Relaxed crystal structures

ScGeNbO6 (P-31m), relaxed in r2SCAN:
{"group": "P-31m", "cell": {"a": 5.015, "c": 8.907}, "sites": [["Sc", "2c", "1/3", "2/3", 0], ["Ge", "2d", "1/3", "2/3", 0.5], ["Nb", "2e", 0, 0, 0.2488], ["O", "6k", 0.3173, 0, 0.1306], ["O", "6k", 0.3484, 0, 0.6127]]}

ScGeNbO6 (P42nm), relaxed in r2SCAN:
{"group": "P4_2nm", "cell": {"a": 4.654, "c": 9.133}, "sites": [["Sc", "2a", 0, 0, 0], ["Ge", "2a", 0, 0, 0.3301], ["Nb", "2a", 0, 0, 0.6676], ["O", "4c", 0.3165, 0.3165, 0.9888], ["O", "4c", 0.2922, 0.2922, 0.3186], ["O", "4c", 0.3043, 0.3043, 0.6779]]}

ScGeNbO6 (Pna21), relaxed in r2SCAN:
{"group": "Pna2_1", "cell": {"a": 9.609, "b": 5.086, "c": 9.265}, "sites": [["Sc", "4a", 0.1311, 0.8882, 0.08], ["Nb", "4a", 0.1529, 0.8767, 0.4304], ["Ge", "4a", 0.9438, 0.3942, 0.2542], ["O", "4a", 0.0269, 0.7018, 0.2554], ["O", "4a", 0.7616, 0.4709, 0.2548], ["O", "4a", 0.9853, 0.2145, 0.0947], ["O", "4a", 0.9952, 0.1953, 0.4003], ["O", "4a", 0.2385, 0.5585, 0.0528], ["O", "4a", 0.2384, 0.5658, 0.4409]]}

ScGeNbO6 (Pbcn), relaxed in r2SCAN:
{"group": "Pbcn", "cell": {"a": 4.659, "b": 16.811, "c": 4.961}, "sites": [["Sc", "4c", 0, 0.0632, 0.25], ["Nb", "4c", 0, 0.3902, 0.25], ["Ge", "4c", 0, 0.7259, 0.25], ["O", "8d", 0.2352, 0.0387, 0.9035], ["O", "8d", 0.2959, 0.1383, 0.4226], ["O", "8d", 0.2552, 0.207, 0.9289]]}

ScGeNbO6 (P21/c), relaxed in r2SCAN:
{"group": "P2_1/c", "cell": {"a": 4.971, "b": 14.176, "c": 5.496, "beta": 91.21}, "sites": [["Sc", "4e", 0.2724, -0.0042, 0.1948], ["Nb", "4e", 0.7792, 0.1624, 0.335], ["Ge", "4e", 0.2756, 0.1688, 0.7011], ["O", "4e", 0.4671, 0.0929, 0.4437], ["O", "4e", 0.9702, 0.1008, 0.6261], ["O", "4e", 0.9176, 0.0764, 0.1257], ["O", "4e", 0.4158, 0.0857, 0.9194], ["O", "4e", 0.5897, 0.2595, 0.1618], ["O", "4e", 0.1125, 0.2557, 0.9155]]}

ScGeNbO6 (C2/c), relaxed in r2SCAN:
{"group": "C2/c", "cell": {"a": 4.567, "b": 17.05, "c": 5.395, "beta": 94.1}, "sites": [["Sc", "4e", 0, 0.0423, 0.25], ["Ge", "4e", 0, 0.2112, 0.25], ["Nb", "4e", 0, 0.38, 0.25], ["O", "8f", 0.2505, 0.0474, 0.9234], ["O", "8f", 0.2276, 0.1372, 0.4096], ["O", "8f", 0.2659, 0.2098, 0.8319]]}

ScGeNbO6 (Pbcn), relaxed in r2SCAN:
{"group": "Pbcn", "cell": {"a": 4.477, "b": 18.1, "c": 4.805}, "sites": [["Sc", "4c", 0, 0.0489, 0.25], ["Ge", "4c", 0, 0.2134, 0.25], ["Nb", "4c", 0, 0.379, 0.25], ["O", "8d", 0.2532, 0.0453, 0.9013], ["O", "8d", 0.2193, 0.1362, 0.4262], ["O", "8d", 0.2862, 0.2109, 0.9316]]}

ScGeNbO6 (P-1), relaxed in r2SCAN:
{"group": "P-1", "cell": {"a": 28.212, "b": 5.506, "c": 4.962, "alpha": 90.4, "beta": 90.88, "gamma": 90.61}, "sites": [["Nb", "2i", -0.0006, 0.1963, 0.2501], ["Sc", "2i", 0.0876, 0.3063, 0.7436], ["Sc", "2i", 0.0882, 0.6992, 0.2497], ["Nb", "2i", 0.1747, 0.1995, 0.2416], ["Nb", "2i", 0.1767, 0.8073, 0.7438], ["Sc", "2i", 0.2627, 0.3136, 0.7296], ["Sc", "2i", 0.265, 0.7011, 0.2532], ["Nb", "2i", 0.3455, 0.1714, 0.2165], ["Ge", "2i", 0.3483, 0.8145, 0.7168], ["Ge", "2i", 0.4263, 0.3439, 0.7446], ["Ge", "2i", 0.426, 0.6501, 0.2451], ["Ge", "2i", 0.5001, 0.1507, 0.2509], ["O", "2i", 0.046, 0.3993, 0.4111], ["O", "2i", 0.0466, 0.6072, 0.9116], ["O", "2i", 0.0382, 0.1018, 0.9431], ["O", "2i", 0.0387, 0.9048, 0.4438], ["O", "2i", 0.129, 0.3981, 0.0817], ["O", "2i", 0.1298, 0.6062, 0.5827], ["O", "2i", 0.1369, 0.1, 0.5483], ["O", "2i", 0.1375, 0.9034, 0.0496], ["O", "2i", 0.2214, 0.4046, 0.404], ["O", "2i", 0.2224, 0.6118, 0.9076], ["O", "2i", 0.2137, 0.1077, 0.9341], ["O", "2i", 0.2142, 0.9077, 0.4348], ["O", "2i", 0.3014, 0.381, 0.085], ["O", "2i", 0.3062, 0.5949, 0.5813], ["O", "2i", 0.3102, 0.0674, 0.5251], ["O", "2i", 0.3135, 0.8893, 0.0187], ["O", "2i", 0.3923, 0.3781, 0.415], ["O", "2i", 0.3895, 0.598, 0.9156], ["O", "2i", 0.3844, 0.1101, 0.8798], ["O", "2i", 0.3843, 0.859, 0.4017], ["O", "2i", 0.4602, 0.3808, 0.0789], ["O", "2i", 0.4606, 0.6151, 0.581], ["O", "2i", 0.4656, 0.1139, 0.5764], ["O", "2i", 0.465, 0.8838, 0.0758]]}

ScGeNbO6 (P-1), relaxed in r2SCAN:
{"group": "P-1", "cell": {"a": 4.721, "b": 5.521, "c": 30.098, "alpha": 88.56, "beta": 88.88, "gamma": 89.96}, "sites": [["Sc", "2i", 0.0017, 0.177, 0.0432], ["Sc", "2i", 0.0086, 0.7972, 0.1294], ["Sc", "2i", 0.0086, 0.1527, 0.2163], ["Sc", "2i", 0.02, 0.7597, 0.3013], ["Ge", "2i", 0.0161, 0.0778, 0.3845], ["Ge", "2i", 0.009, 0.36, 0.461], ["Nb", "2i", 0.5036, 0.6766, 0.0432], ["Nb", "2i", 0.5055, 0.2968, 0.1293], ["Nb", "2i", 0.5165, 0.6501, 0.2157], ["Nb", "2i", 0.5141, 0.2678, 0.3015], ["Ge", "2i", 0.5322, 0.5956, 0.3827], ["Ge", "2i", 0.499, 0.8596, 0.4615], ["O", "2i", 0.2348, 0.1122, 0.9845], ["O", "2i", 0.2773, 0.6065, 0.9904], ["O", "2i", 0.2406, 0.8805, 0.0708], ["O", "2i", 0.7689, 0.0933, 0.1018], ["O", "2i", 0.2806, 0.385, 0.0767], ["O", "2i", 0.7283, 0.59, 0.0958], ["O", "2i", 0.2432, 0.088, 0.1574], ["O", "2i", 0.7771, 0.8625, 0.1882], ["O", "2i", 0.2889, 0.5818, 0.1632], ["O", "2i", 0.7337, 0.3672, 0.1815], ["O", "2i", 0.257, 0.8572, 0.2435], ["O", "2i", 0.7734, 0.059, 0.2746], ["O", "2i", 0.2905, 0.3598, 0.2497], ["O", "2i", 0.7534, 0.5466, 0.2661], ["O", "2i", 0.2233, 0.0796, 0.3305], ["O", "2i", 0.8136, 0.8216, 0.3605], ["O", "2i", 0.3475, 0.5798, 0.3304], ["O", "2i", 0.7349, 0.3239, 0.3569], ["O", "2i", 0.2011, 0.3547, 0.4072], ["O", "2i", 0.8181, 0.0884, 0.4378], ["O", "2i", 0.3191, 0.8588, 0.4074], ["O", "2i", 0.6904, 0.5866, 0.4379], ["O", "2i", 0.1849, 0.6376, 0.4849], ["O", "2i", 0.3171, 0.1371, 0.4849]]}

ScGeNbO6 (P-1), relaxed in r2SCAN:
{"group": "P-1", "cell": {"a": 4.696, "b": 5.462, "c": 7.734, "alpha": 102.69, "beta": 88.9, "gamma": 89.56}, "sites": [["Sc", "2i", -0.002, 0.2444, 0.1759], ["Nb", "2i", 0.5035, 0.735, 0.1705], ["Ge", "1b", 0, 0, 0.5], ["Ge", "1h", 0.5, 0.5, 0.5], ["O", "2i", 0.242, 0.0859, 0.9404], ["O", "2i", 0.2645, 0.5856, 0.9725], ["O", "2i", 0.2144, 0.9599, 0.2892], ["O", "2i", 0.7796, 0.2307, 0.408], ["O", "2i", 0.3308, 0.4528, 0.2865], ["O", "2i", 0.7363, 0.7263, 0.3886]]}

ScGeNbO6 (Pnc2), relaxed in r2SCAN:
{"group": "Pnc2", "cell": {"a": 4.973, "b": 14.132, "c": 5.54}, "sites": [["Sc", "2a", 0, 0, 0.185], ["Sc", "2b", 0.5, 0, 0.8096], ["Nb", "4c", 0.5259, 0.1654, 0.3369], ["Ge", "4c", 0.0252, 0.1654, 0.698], ["O", "4c", 0.212, 0.0935, 0.4373], ["O", "4c", 0.716, 0.1011, 0.6216], ["O", "4c", 0.6591, 0.0785, 0.1226], ["O", "4c", 0.1666, 0.0832, 0.9114], ["O", "4c", 0.3355, 0.2594, 0.1565], ["O", "4c", 0.858, 0.2542, 0.9065]]}

ScGeNbO6 (Pnc2), relaxed in r2SCAN:
{"group": "Pnc2", "cell": {"a": 5.003, "b": 4.631, "c": 16.735}, "sites": [["Sc", "2a", 0, 0, 0.058], ["Ge", "2a", 0, 0, 0.3869], ["Nb", "2a", 0, 0, 0.7224], ["Sc", "2b", 0.5, 0, 0.2735], ["Ge", "2b", 0.5, 0, 0.6081], ["Nb", "2b", 0.5, 0, 0.945], ["O", "4c", 0.1963, 0.2848, 0.1288], ["O", "4c", 0.1694, 0.2606, 0.4548], ["O", "4c", 0.1486, 0.2731, 0.7972], ["O", "4c", 0.6813, 0.2774, 0.1969], ["O", "4c", 0.6506, 0.2598, 0.5363], ["O", "4c", 0.6849, 0.2722, 0.8738]]}

ScGeNbO6 (Pbca), relaxed in r2SCAN:
{"group": "Pbca", "cell": {"a": 5.144, "b": 14.997, "c": 9.728}, "sites": [["Sc", "8c", 0.0096, 0.1058, 0.1368], ["Ge", "8c", 0.0487, 0.0415, 0.6266], ["Nb", "8c", 0.1143, 0.7198, 0.6385], ["O", "8c", 0.0339, 0.1521, 0.7098], ["O", "8c", 0.1196, 0.2249, 0.0168], ["O", "8c", 0.1403, 0.5633, 0.0365], ["O", "8c", 0.1588, 0.5996, 0.5514], ["O", "8c", 0.2002, 0.1958, 0.2765], ["O", "8c", 0.2266, 0.011, 0.274]]}

ScSnNbO6 (Pbca), relaxed in r2SCAN:
{"group": "Pbca", "cell": {"a": 5.689, "b": 16.223, "c": 9.734}, "sites": [["Sc", "8c", 0.0911, 0.1188, 0.1316], ["Sn", "8c", 0.0973, 0.0448, 0.6295], ["Nb", "8c", 0.0776, 0.7146, 0.6293], ["O", "8c", 0.1114, 0.1591, 0.7348], ["O", "8c", 0.1471, 0.2321, 0.006], ["O", "8c", 0.1549, 0.561, 0.0146], ["O", "8c", 0.1584, 0.6145, 0.5226], ["O", "8c", 0.3672, 0.1855, 0.229], ["O", "8c", 0.1268, 0.0086, 0.2355]]}
